Relaxed structures from a DFT study of these cases:
- bis(cyclopentadienyl)dimethylhafnium adsorbed on a full inhibitor layer of aniline (bound by aniline + OH* → C6H6N* + H2O; 4.2 per nm²) on amorphous HfO2 with 6.7 OH per nm²
- the reaction [C6H6N]* + HfCp2Me2 → Me* + [C6H6N]Hf(C5H5)2Me (HfCp2Me2 = bis(cyclopentadienyl)dimethylhafnium) at a full inhibitor layer of aniline (bound by aniline + OH* → C6H6N* + H2O; 4.2 per nm²) on amorphous HfO2 with 6.7 OH per nm²
- the reaction O-H* + HfCp2Me2 → O-Hf(C5H5)2Me* + CH4 (HfCp2Me2 = bis(cyclopentadienyl)dimethylhafnium) at a full inhibitor layer of aniline (bound by aniline + OH* → C6H6N* + H2O; 4.2 per nm²) on amorphous HfO2 with 6.7 OH per nm²
- the reaction O-H* + HfCp2Me2 → O-Hf(C5H5)Me2* + CpH (HfCp2Me2 = bis(cyclopentadienyl)dimethylhafnium) at a full inhibitor layer of aniline (bound by aniline + OH* → C6H6N* + H2O; 4.2 per nm²) on amorphous HfO2 with 6.7 OH per nm²
- bis(cyclopentadienyl)dimethylhafnium adsorbed on a full inhibitor layer of aniline (bound by aniline + OH* → C6H6N* + H2O; 4.2 per nm²), less one molecule per cell, on amorphous HfO2 with 6.7 OH per nm²
- the reaction [C6H5N]H* + HfCp2Me2 → [C6H5N]Hf(C5H5)2Me* + CH4 (HfCp2Me2 = bis(cyclopentadienyl)dimethylhafnium) at a full inhibitor layer of aniline (bound by aniline + OH* → C6H6N* + H2O; 4.2 per nm²), less one molecule per cell, on amorphous HfO2 with 6.7 OH per nm²
- the reaction O-H* + HfCp2Me2 → O-Hf(C5H5)2Me* + CH4 (HfCp2Me2 = bis(cyclopentadienyl)dimethylhafnium) at a full inhibitor layer of aniline (bound by aniline + OH* → C6H6N* + H2O; 4.2 per nm²), less one molecule per cell, on amorphous HfO2 with 6.7 OH per nm²
- the reaction O-H* + HfCp2Me2 → O-Hf(C5H5)Me2* + CpH (HfCp2Me2 = bis(cyclopentadienyl)dimethylhafnium) at a full inhibitor layer of aniline (bound by aniline + OH* → C6H6N* + H2O; 4.2 per nm²), less one molecule per cell, on amorphous HfO2 with 6.7 OH per nm²

They can include metastable forms and reference structures, such as a clean host or a free molecule. Learned potentials proposed many of the starting structures, and made any amorphous part.

A slab (C35H46Hf29N4O59), relaxed in r2SCAN+rVV10 with the first 49 atoms held:
173
Lattice="11.0452 0 0 -0.3012 10.8186 0 0 0 32.5" pbc="T T F"
H 3.936 6.808 6
O 4.147 7.473 6.655
H 0.503 1.544 7.021
H 2.618 3.776 7.005
O 1.034 0.885 7.479
O 1.971 3.436 7.627
H 6.892 8.544 7.691
O 1.544 9.102 7.869
O 9.528 8.735 8.066
Hf 3.057 7.979 8.209
H 4.377 10.627 8.22
O 2.018 6.307 8.3
O 4.565 9.685 8.312
O 6.901 8.257 8.61
Hf -0.088 9.996 8.559
O 10.165 4.413 8.75
Hf 2.333 1.742 8.914
O 4.261 1.958 8.916
Hf 1.026 4.792 8.981
H 6.879 6.044 8.958
O 9.872 0.572 9.287
O 6.962 5.309 9.578
O 7.571 2.533 9.751
Hf 8.725 8.243 9.782
O 1.72 0.124 9.932
Hf 5.617 9.168 10.042
O 1.548 3.061 10.13
Hf 8.717 4.309 10.109
O 3.958 7.954 10.117
Hf 5.618 2.347 10.356
O 9.403 6.454 10.389
O 10.53 9.066 10.431
O 5.564 0.263 10.567
Hf 8.797 1.012 10.78
O 7.66 9.826 10.836
O 0.983 5.385 10.872
O 5.046 4.194 10.951
O 6.887 7.56 10.973
O 9.74 2.813 11.216
Hf 6.206 5.764 11.69
O 1.466 8.172 11.661
Hf 0.733 10.249 11.7
Hf -0.152 6.857 11.828
Hf 0.517 3.438 11.92
O 7.726 4.499 11.956
O 4.279 2.079 12.061
O 6.846 1.814 12.203
Hf 3.387 7.977 12.179
O 5.192 9.052 12.168
O 9.971 0.188 12.265
O 1.007 1.5 12.37
O 4.168 6.132 12.354
O 10.297 5.043 12.61
O 2.777 10.177 12.558
Hf 5.161 0.307 12.652
Hf 7.383 8.707 12.747
Hf 4.032 3.946 12.787
O 9.412 8.097 12.803
O 2.059 4.094 13.17
O 6.736 6.909 13.46
O 6.704 10.468 13.498
Hf 7.437 3.172 13.595
O 5.776 4.372 13.606
O 0.431 9.903 13.74
O 0.406 6.856 13.944
Hf 10.762 1.074 14.003
O -0.038 3.155 14.213
O 8.837 1.779 14.288
O 2.997 8.088 14.257
O 4.407 0.098 14.543
O 3.845 2.791 14.627
Hf 10.247 5.139 14.599
O 8.268 4.769 14.733
Hf 10.14 8.608 14.757
Hf 2.221 10.096 14.771
O 7.939 8.749 14.853
O 6.454 1.897 14.957
H 5.577 5.094 15.03
O 1.563 1.211 15.108
Hf 1.895 3.345 15.089
Hf 7.862 0.192 15.168
Hf 7.465 6.687 15.339
O 3.184 5.128 15.398
Hf 1.936 6.828 15.407
O 9.593 10.536 15.381
O 9.486 6.833 15.63
Hf 4.742 1.581 15.902
O 0.78 5.007 15.855
O 5.74 5.558 15.913
O 0.961 8.594 15.901
O 6.016 10.754 16.527
N 3.112 10.692 16.844
O 2.979 3.067 17.031
H 3.917 10.077 16.97
Hf 4.196 4.902 17.144
O 3.209 6.847 17.169
N 6.825 7.555 17.205
H 5.814 7.514 17.306
H 6.114 10.151 17.278
H 0.862 0.447 17.454
N 5.603 3.082 17.469
H 7.332 5.188 17.524
C 7.807 4.219 17.579
C 9.194 4.155 17.627
H 9.765 5.076 17.575
C 7.022 3.074 17.676
H 9.427 7.995 17.659
H 2.61 2.689 17.842
C 9.842 2.939 17.763
H 10.925 2.883 17.762
C 9.075 1.801 18.004
C 7.69 1.887 18.013
H 1.208 4.956 17.998
H 3.096 7.296 18.014
C 2.894 0.193 18.111
H 9.54 0.847 18.216
C 7.361 8.362 18.169
C 1.542 0.519 18.297
H 7.115 1.023 18.305
H 5.187 2.665 18.308
C 8.755 8.536 18.315
H 1.078 7.59 18.528
C 0.911 5.402 18.932
H 5.461 8.883 19.047
H 4.798 0.025 19.104
C 6.536 9.037 19.1
C 3.748 0.272 19.227
C 0.835 6.781 19.202
N 3.925 4.999 19.292
C 9.27 9.32 19.332
H 10.346 9.429 19.406
C 1.083 0.912 19.552
H 5.889 6.771 19.569
H 3.22 8.352 19.634
H 0.035 1.157 19.678
C 5.201 4.77 19.865
C 6.157 5.792 19.937
C 0.461 4.702 20.08
C 7.068 9.806 20.127
H 0.381 3.63 20.178
C 8.443 9.962 20.253
H 4.85 2.708 20.352
C 5.572 3.517 20.395
C 3.274 0.64 20.476
C 7.408 5.591 20.514
H 8.119 6.411 20.538
C 0.335 6.941 20.518
C 1.937 0.974 20.649
C 3.31 7.891 20.626
Hf 2.592 5.75 20.754
H 6.394 10.279 20.835
H 4.362 7.959 20.92
C 6.813 3.313 20.969
C 7.743 4.351 21.038
C 0.07 5.664 21.04
H 0.178 7.879 21.026
H 8.862 10.568 21.047
H 3.956 0.657 21.32
H 2.748 8.557 21.289
H 7.066 2.333 21.36
H 8.719 4.182 21.474
H 1.562 1.267 21.623
H 10.719 5.459 22.02
H 3.696 3.137 22.176
H 5.299 5.282 22.43
C 3.4 4.118 22.51
C 4.243 5.247 22.643
H 1.233 3.85 22.913
C 2.098 4.495 22.901
C 3.455 6.321 23.102
C 2.131 5.862 23.263
H 3.803 7.324 23.29
H 1.291 6.458 23.589
